MgHg2F6 (P-31m)

This crystal was modelled from MgZn2F6 (P-31m; itself a constructed crystal) by replacing Zn by Hg.

The geometry is from PBEsol (GPAW, 650 eV cutoff) under symmetry constraints. Single-point runs followed with the hybrid HSE06 (VASP). Values from the machine-learned potential CHGNet 0.3.0 and r2SCAN (VASP) follow a separate relaxation.

Computing times, on virtual CPUs of a shared Intel Xeon server
Method | k-points | One run
PBEsol (GPAW) | 7×7×7 | 3.2 min on 2 CPUs
r2SCAN (VASP) | 7×7×7 | not given
mTASK (VASP) | 7×7×7 | not given
DD-r2SCANH (VASP) | 4×4×4 | not given
HSE06 (VASP) | 4×4×4 | not given
RPA@r2SCAN (VASP) | n/a | not given
HSE06+BSE (VASP) | 6×6×6 | not given
CHGNet 0.3.0 | n/a | under 1 s on 1 CPU
One run is the wall time to compute the 9-atom cell from scratch, at fixed geometry with those k-points, plus any analysis of its bands, orbitals and charges, which differs between methods. One run of DD-r2SCANH (VASP) leaves out the run for its permittivity. The time of a method with +BSE in its name includes its semilocal bands and screening, but not the run whose gap it borrows. The RPA's time for a cell covers about twenty starts of its program, on the primitive cell and several k-meshes, which count as one run.

Spin-orbit coupling is left out of the properties listed below, though the crystal holds Hg.

The crystal is trigonal, P-31m (No. 162), with a = 5.679 Å, c = 4.508 Å. Its sites are F 6k (0, 0.3015, 0.238); Mg 1a (0, 0, 0); Hg 2d (1/3, 2/3, 1/2). Mg has 6 F at 2.02 Å; Hg has 6 F at 2.31 Å.

At 0 K, PBEsol in the program Quantum ESPRESSO finds it unstable, with imaginary vibration at the zone centre (down to 29i cm⁻¹). The RPA's numerical error is about 5 meV per atom in a crystal with a clear gap and 15 in one without, or at times three times that, so it doesn't resolve smaller differences. In RPA@r2SCAN (VASP), at the PBEsol geometry and so with some strain energy, this crystal's formation energy from the elements is −2.167 eV/atom.

Property | Method and value
Band gap (eV) | PBEsol gives 1.67, HSE06 gives 3.52, r2SCAN gives 2.12
Formation energy (eV/atom) | PBEsol gives −2.060, r2SCAN gives −2.269
Volume per atom (Å³) | PBEsol gives 13.99, CHGNet 0.3.0 gives 14.79, r2SCAN gives 13.90
Bulk modulus (GPa) | PBEsol gives 81
Harmonic-mean electron mass (m_e) | r2SCAN gives 0.457
Harmonic-mean hole mass (m_e) | r2SCAN gives 1.79
Shear modulus (GPa) | PBEsol gives 17

In PBEsol the gap is indirect; the valence edge is mainly F p and Hg d. In Quantum ESPRESSO, PBEsol gives a band gap of 1.49 eV. The hybrid DD-r2SCANH in the program VASP disagrees on the band gap, giving 5.41 eV. mTASK in the program VASP disagrees on the harmonic-mean electron mass, giving 0.616 m_e. Local-orbital LDA in the program SIESTA has no result, as it relaxes the crystal to another structure. Excitons were added by the Bethe-Salpeter equation (HSE06+BSE, in VASP), on r2SCAN bands moved rigidly to the gap of HSE06. In tests, such excitons' binding energies lay 10 to 90% above those of published calculations. The ions are held still. In a polar crystal their screening weakens the real binding, at times severalfold if it is well under 1 eV. The equation's k-mesh and limited bands can put its refractive index 5% off, or 10% near the absorption edge. HSE06's gap is often 1 to 3 eV too narrow in a wide-gap crystal, and about 1 eV in a thin film, which puts the excitons too low by as much, and an index up to 15% too high. In HSE06+BSE, the lowest direct exciton's binding energy is 1.25 eV, the lowest bright exciton's energy is 3.17 eV and the mean refractive index at 589 nm is 1.77. The binding energy counts from the smallest direct gap, and that exciton is dark or weak.